Relaxed structures from a DFT study of these cases:
- interstitial He in RuAl (Pm-3m)
- a neutral Al vacancy in RuAl (Pm-3m); reconstructed, with one Ru atom moved from its own site to a site of Al
- He trapped at a vacancy of Al in RuAl (Pm-3m)
- a neutral Ru vacancy in RuAl (Pm-3m)
- He trapped at a vacancy of Ru in RuAl (Pm-3m)
- He migration by the interstitial mechanism in RuAl (Pm-3m)

They can include metastable forms, forms that only their symmetry keeps from distorting, and reference structures, such as a clean host or a free molecule. Many lattices were held, and may come from another functional. Learned potentials proposed many of the starting structures, and made any amorphous part.

A supercell (54 Al, 1 He and 54 Ru atoms), relaxed in r2SCAN:
109
Lattice="8.9562 0 8.9562 0 8.9562 8.9562 -8.9562 0 8.9562" pbc="T T T"
Ru 2.983 -0.001 3.31
Al -1.488 1.484 4.469
Al 1.414 1.564 4.523
Ru -0.021 2.998 5.994
Ru 2.981 2.994 5.986
Al -4.407 1.565 7.417
Al -1.505 1.484 7.47
Al 1.49 1.489 7.462
Al 4.473 1.489 7.463
Al -1.499 4.473 7.468
Al 1.494 4.483 7.471
Ru -5.972 -0.001 8.63
Ru -2.964 3.007 8.949
Ru -0.035 5.937 8.946
Ru -5.975 2.931 8.952
Ru 0.001 2.976 8.96
Ru 2.98 2.986 8.962
Ru 5.961 2.977 8.961
Al -1.506 1.48 10.449
Al 1.494 1.483 10.449
Al 4.468 1.484 10.449
Al 7.469 1.48 10.449
Al -7.571 1.599 10.449
Al -4.383 1.59 10.448
Al -4.492 4.466 10.448
Al -1.499 4.473 10.449
Al 1.496 4.483 10.449
Al 4.465 4.484 10.449
Al 1.372 7.342 10.448
Al -1.489 7.468 10.449
Ru -5.975 2.931 11.945
Ru -2.964 3.007 11.948
Ru 0.001 2.975 11.937
Ru 2.981 2.986 11.935
Ru 5.961 2.977 11.936
Ru 8.925 3.01 11.949
Ru 5.994 5.941 11.949
Ru -2.996 5.973 11.937
Ru 2.98 6.022 11.943
Ru 0.05 8.952 11.943
Ru -0.035 5.937 11.951
Al -1.506 1.484 13.427
Al 1.49 1.489 13.435
Al 4.473 1.489 13.434
Al -7.463 4.467 13.426
Al -4.487 4.466 13.427
Al -1.499 4.473 13.43
Al 1.494 4.483 13.426
Al 4.468 4.484 13.426
Al 7.46 4.475 13.428
Al -4.483 7.461 13.434
Al -1.489 7.465 13.426
Al -4.407 1.564 13.48
Al 1.414 7.385 13.479
Al 4.549 7.386 13.479
Ru -0.02 2.998 14.903
Ru 2.981 2.994 14.911
Ru 5.983 2.998 14.902
Ru -5.975 5.956 14.912
Ru -2.973 5.951 14.903
Ru 2.981 5.956 14.942
Ru 8.936 5.951 14.904
Ru -2.977 8.953 14.911
Ru -0.016 8.953 14.942
Ru 2.982 8.953 14.885
Ru 5.979 8.953 14.942
Ru -2.974 2.998 14.951
Ru -0.02 5.951 14.95
Ru 5.983 5.951 14.95
Ru -5.975 8.953 14.969
Al -1.488 1.484 16.428
Al 1.413 1.565 16.374
Al -4.488 4.484 16.428
Al -1.496 4.475 16.425
Al 1.493 4.467 16.427
Al 4.469 4.466 16.427
Al -7.543 7.385 16.375
Al -4.407 7.385 16.374
Al -1.505 7.465 16.427
Al 1.49 7.461 16.419
Al 4.474 7.461 16.419
Al 7.468 7.466 16.427
Ru -0.031 3.01 17.905
Ru -2.962 5.94 17.904
Ru -5.976 6.022 17.91
Ru 0.002 5.975 17.918
Ru 2.982 5.964 17.917
Ru 5.961 5.973 17.917
Ru -8.907 8.953 17.91
Ru -3.04 8.953 17.909
Ru -0.008 8.953 17.917
Ru 2.982 8.954 17.894
Ru 5.971 8.952 17.918
Al -1.497 4.475 19.405
Al 1.498 4.466 19.405
Al -4.374 7.356 19.404
Al -1.506 7.47 19.405
Al 1.495 7.467 19.405
Al 4.468 7.465 19.405
He -6.008 8.921 19.405
Ru 0.002 5.974 20.892
Ru 2.981 5.964 20.893
Ru -3.04 8.953 20.901
Ru -0.007 8.953 20.893
Ru 2.982 8.954 20.916
Ru 5.971 8.952 20.892
Al -1.505 7.465 22.383
Al 1.489 7.461 22.391
Ru -0.016 8.953 23.867

A supercell (54 Al, 1 He and 54 Ru atoms), relaxed in r2SCAN:
109
Lattice="8.9562 0 8.9562 0 8.9562 8.9562 -8.9562 0 8.9562" pbc="T T T"
Ru 0.003 0.002 2.93
Al -1.48 1.492 4.475
Al 1.487 1.493 4.475
Ru -2.979 0.002 5.979
Ru 0.004 0.003 5.967
Ru 2.984 0.002 5.981
Ru -2.979 2.983 5.979
Ru 0.004 2.982 5.967
Ru 2.984 2.983 5.981
Ru 0.003 5.954 5.963
Al -4.482 1.492 7.482
Al -1.489 1.492 7.468
Al 1.495 1.492 7.469
Al 4.489 1.492 7.482
Al -1.485 4.478 7.47
Al 1.491 4.478 7.471
Ru -6.03 0 8.959
Ru -2.985 0 8.958
Ru 2.992 0 8.959
Ru 6.035 -0.001 8.959
Ru -2.986 2.985 8.959
Ru 0.002 2.997 8.958
Ru 2.992 2.985 8.959
Ru -2.99 5.953 8.959
Ru 2.997 5.953 8.959
Ru 0.002 6.051 8.959
Ru 0.004 8.586 8.958
Al -4.483 1.492 10.435
Al -1.488 1.492 10.449
Al 1.493 1.492 10.448
Al 4.49 1.492 10.435
Al -4.486 4.47 10.442
Al -1.486 4.477 10.448
Al 1.491 4.477 10.447
Al 4.492 4.47 10.442
Al -1.583 7.421 10.544
Al 1.589 7.42 10.544
Al -7.353 1.492 10.558
Al 7.356 1.492 10.561
Ru -2.978 0.003 11.938
Ru 0.003 0.002 11.95
Ru 2.983 0.004 11.937
Ru -2.978 2.982 11.938
Ru 2.983 2.981 11.937
Ru -5.936 2.989 11.976
Ru 0.003 2.983 11.95
Ru 5.941 2.989 11.977
Ru -3.001 5.943 11.963
Ru 3.007 5.942 11.962
Ru -5.949 6 11.963
Ru 0.003 5.953 11.953
Ru 5.954 5.999 11.964
Ru -3.014 8.95 11.977
Ru 3.02 8.952 11.975
Al -4.476 1.492 13.437
Al -1.48 1.492 13.443
Al 1.485 1.492 13.443
Al 4.481 1.492 13.437
Al -7.467 4.471 13.427
Al -4.475 4.474 13.436
Al -1.483 4.471 13.447
Al 1.49 4.47 13.447
Al 4.479 4.473 13.437
Al 7.474 4.471 13.427
Al -4.477 7.469 13.437
Al -1.482 7.471 13.427
Al 1.489 7.471 13.427
Al 4.481 7.469 13.436
Ru -3.015 2.99 14.897
Ru 3.02 2.988 14.898
Ru -5.95 5.942 14.912
Ru 5.955 5.942 14.911
Ru -3.002 6 14.91
Ru 0.004 5.988 14.921
Ru 3.007 6 14.91
Ru -5.937 8.952 14.899
Ru 5.941 8.951 14.898
Ru 0.003 0.001 14.989
Ru 0.003 2.984 14.99
Al -1.601 1.492 16.312
Al 1.604 1.492 16.316
Al -1.588 4.521 16.325
Al 1.594 4.521 16.326
Al -7.367 7.42 16.33
Al 7.373 7.42 16.33
Al -4.463 4.471 16.433
Al 4.47 4.471 16.432
Al -4.486 7.471 16.433
Al -1.485 7.464 16.426
Al 1.491 7.464 16.427
Al 4.493 7.47 16.433
He -0.004 1.496 17.91
Ru -2.919 2.986 17.915
Ru 2.925 2.985 17.915
Ru 0.004 3.369 17.914
Ru 0.002 5.884 17.916
Ru -2.989 5.988 17.915
Ru 2.995 5.988 17.916
Ru 0.002 8.944 17.914
Al -4.486 7.471 19.398
Al -1.486 7.464 19.404
Al 1.491 7.464 19.403
Al 4.492 7.471 19.398
Al -1.587 4.52 19.505
Al 1.593 4.521 19.505
Ru 0.003 2.984 20.841
Ru 0.003 5.989 20.909
Al -1.483 7.471 22.403
Al 1.489 7.471 22.403

A supercell (53 Al, 1 He and 54 Ru atoms), relaxed in r2SCAN:
108
Lattice="8.9562 0 8.9562 0 8.9562 8.9562 -8.9562 0 8.9562" pbc="T T T"
Ru 2.963 0.015 3.005
Ru 0.013 2.963 3.005
Ru 1.604 1.602 4.373
Al -1.509 1.488 4.482
Ru 0.064 0.063 5.914
Ru -5.973 -0.001 5.974
Ru -2.972 -0.001 5.972
Ru -2.984 2.988 5.974
Ru -0.012 2.991 5.983
Ru 2.965 2.966 5.963
Ru -0.013 5.968 5.985
Al -4.468 1.476 7.463
Al -1.494 1.493 7.465
Al 1.489 1.489 7.481
Al 4.489 1.482 7.474
Al -1.511 4.481 7.48
Al 1.482 4.49 7.474
Ru -5.971 0.009 8.983
Ru 2.99 0 8.955
Ru -2.999 2.981 8.971
Ru 0 2.99 8.955
Ru 2.985 2.985 8.951
Ru 5.968 2.982 8.96
Ru -0.001 5.971 8.957
Ru 2.982 5.968 8.96
Ru -0.015 8.942 8.963
Al -7.487 1.469 10.427
Al -4.442 1.461 10.414
Al -1.49 1.478 10.442
Al 1.492 1.492 10.45
Al 7.451 1.483 10.441
Al -4.439 4.518 10.411
Al -1.492 4.487 10.444
Al 1.484 7.451 10.441
Al 4.475 1.495 10.453
Al 1.495 4.475 10.453
Al 4.478 4.477 10.451
Al -1.512 7.445 10.453
Ru -3.015 0.013 11.943
Ru 0.001 0.002 11.942
Ru 2.983 0 11.944
Ru 5.972 0.003 11.941
Ru -2.969 2.984 11.941
Ru -0.001 2.984 11.944
Ru 2.981 2.981 11.948
Ru 5.975 2.983 11.943
He -5.894 3.065 11.87
Ru -3 5.957 11.946
Ru 0.002 5.972 11.94
Ru 2.983 5.975 11.943
Ru 5.965 5.966 11.946
Ru -0.008 8.948 11.935
Al -1.494 1.48 13.446
Al 1.491 1.492 13.436
Al 4.476 1.492 13.438
Al -1.492 4.488 13.449
Al 1.492 4.476 13.438
Al 4.475 4.475 13.435
Al 7.451 4.488 13.443
Al 1.489 7.447 13.438
Al -4.469 7.465 13.449
Al -1.492 7.464 13.431
Al 4.488 7.452 13.443
Al -4.459 1.467 13.46
Al -7.489 4.499 13.46
Al -4.44 4.517 13.468
Ru -3.013 2.984 14.918
Ru -0.001 2.984 14.93
Ru 2.981 2.981 14.934
Ru -5.972 5.944 14.918
Ru -2.972 5.985 14.941
Ru -0.001 5.984 14.928
Ru 2.988 5.973 14.93
Ru 5.972 5.973 14.928
Ru 2.991 8.945 14.939
Ru 5.969 8.943 14.942
Al -1.493 1.501 16.421
Al 1.478 1.479 16.427
Al -4.457 4.5 16.439
Al -1.492 4.467 16.42
Al 1.476 4.489 16.42
Al 4.488 4.488 16.419
Al 4.481 7.446 16.436
Al -7.455 7.464 16.421
Al -4.49 7.465 16.42
Al -1.48 7.477 16.407
Al 1.494 7.462 16.421
Al 7.464 7.464 16.421
Ru 0.008 2.986 17.94
Ru 2.986 2.987 17.895
Ru -2.978 5.979 17.906
Ru -0.012 5.984 17.902
Ru 2.981 5.957 17.927
Ru 5.98 5.981 17.905
Ru -2.973 8.944 17.902
Ru -0.001 8.955 17.9
Ru 5.971 8.955 17.913
Al -1.514 4.498 19.389
Al 1.46 4.513 19.369
Al -4.459 7.444 19.39
Al -1.492 7.464 19.424
Al 1.478 7.467 19.398
Al 4.487 7.464 19.4
Ru 0.013 5.941 20.899
Ru 2.984 5.989 20.898
Al -1.493 7.463 22.376
Al 1.48 7.462 22.402
Ru -0.006 8.95 23.891

A supercell (54 Al, 1 He and 53 Ru atoms), relaxed in r2SCAN:
108
Lattice="8.9562 0 8.9562 0 8.9562 8.9562 -8.9562 0 8.9562" pbc="T T T"
Ru -2.974 0.001 2.975
Ru 0 0.001 2.999
Ru 0.001 2.975 2.975
Al -1.502 1.503 4.48
Al 1.503 1.503 4.479
Ru -5.98 0.001 5.982
Ru -2.98 0.001 5.975
Ru 0.001 0.001 5.971
Ru 2.982 0.001 5.974
Ru 5.982 0.001 5.983
Ru 0.001 2.982 5.974
Ru 0.001 5.981 5.982
Al -4.476 1.501 7.457
Al -1.488 1.491 7.468
Al 1.491 1.491 7.468
Al 4.477 1.501 7.458
Al -1.5 4.477 7.457
Al 1.502 4.477 7.457
Ru -5.962 0 8.956
Ru -2.984 0.001 8.956
Ru 0.001 0.001 8.956
Ru 2.986 0.001 8.957
Ru 5.962 0 8.956
Ru -5.982 2.975 8.956
Ru -2.979 2.981 8.956
Ru 0.001 2.987 8.956
Ru 2.981 2.981 8.957
Ru 5.983 2.975 8.956
Ru -2.973 5.984 8.956
Ru 0.001 5.962 8.957
Ru 2.974 5.983 8.957
He -0.005 8.95 8.961
Al -1.489 1.491 10.445
Al 1.491 1.491 10.445
Al -4.477 4.479 10.433
Al 4.479 4.479 10.433
Al -7.434 1.522 10.477
Al -4.476 1.501 10.455
Al 4.478 1.501 10.455
Al 7.434 1.523 10.477
Al -1.5 4.477 10.456
Al 1.502 4.477 10.456
Al -1.522 7.434 10.479
Al 1.523 7.435 10.479
Ru -5.98 0.001 11.931
Ru -2.98 0.001 11.938
Ru 0.001 0.001 11.941
Ru 2.982 0.001 11.939
Ru -2.986 2.987 11.943
Ru 0.001 2.982 11.939
Ru 2.988 2.987 11.943
Ru -5.969 5.97 11.943
Ru 0.001 5.981 11.931
Ru 5.971 5.971 11.942
Ru -5.959 2.997 11.951
Ru 5.96 2.997 11.951
Ru -2.996 5.96 11.951
Ru 2.997 5.96 11.951
Al -4.477 1.483 13.434
Al -1.501 1.502 13.434
Al 1.503 1.503 13.434
Al 4.479 1.483 13.435
Al -7.473 4.479 13.434
Al -4.477 4.479 13.435
Al -1.482 4.479 13.435
Al 1.483 4.479 13.435
Al 4.479 4.479 13.435
Al 7.475 4.479 13.434
Al -4.477 7.475 13.435
Al -1.501 7.455 13.435
Al 1.502 7.455 13.435
Al 4.479 7.475 13.434
Ru 0.001 0.001 14.915
Ru -5.968 2.987 14.926
Ru -2.996 2.997 14.918
Ru 0.001 2.975 14.938
Ru 2.997 2.997 14.918
Ru 5.97 2.987 14.927
Ru -5.959 5.961 14.918
Ru -2.986 5.97 14.927
Ru 0.001 5.976 14.931
Ru 2.987 5.97 14.926
Ru 5.96 5.96 14.918
Al -1.521 1.522 16.392
Al 1.522 1.522 16.392
Al -4.477 4.479 16.436
Al -1.5 4.48 16.414
Al 1.502 4.48 16.414
Al 4.479 4.479 16.436
Al -7.434 7.435 16.392
Al 7.436 7.435 16.39
Al -4.476 7.456 16.414
Al -1.488 7.467 16.424
Al 1.491 7.467 16.424
Al 4.477 7.456 16.414
Ru 0.001 2.995 17.913
Ru -2.979 5.977 17.913
Ru 0.001 5.971 17.913
Ru 2.981 5.977 17.913
Al -1.5 4.48 19.412
Al 1.501 4.48 19.412
Al -4.476 7.456 19.412
Al -1.489 7.468 19.401
Al 1.491 7.468 19.401
Al 4.477 7.456 19.412
Ru 0.001 5.976 20.895
Al -1.501 7.455 22.39
Al 1.502 7.455 22.39
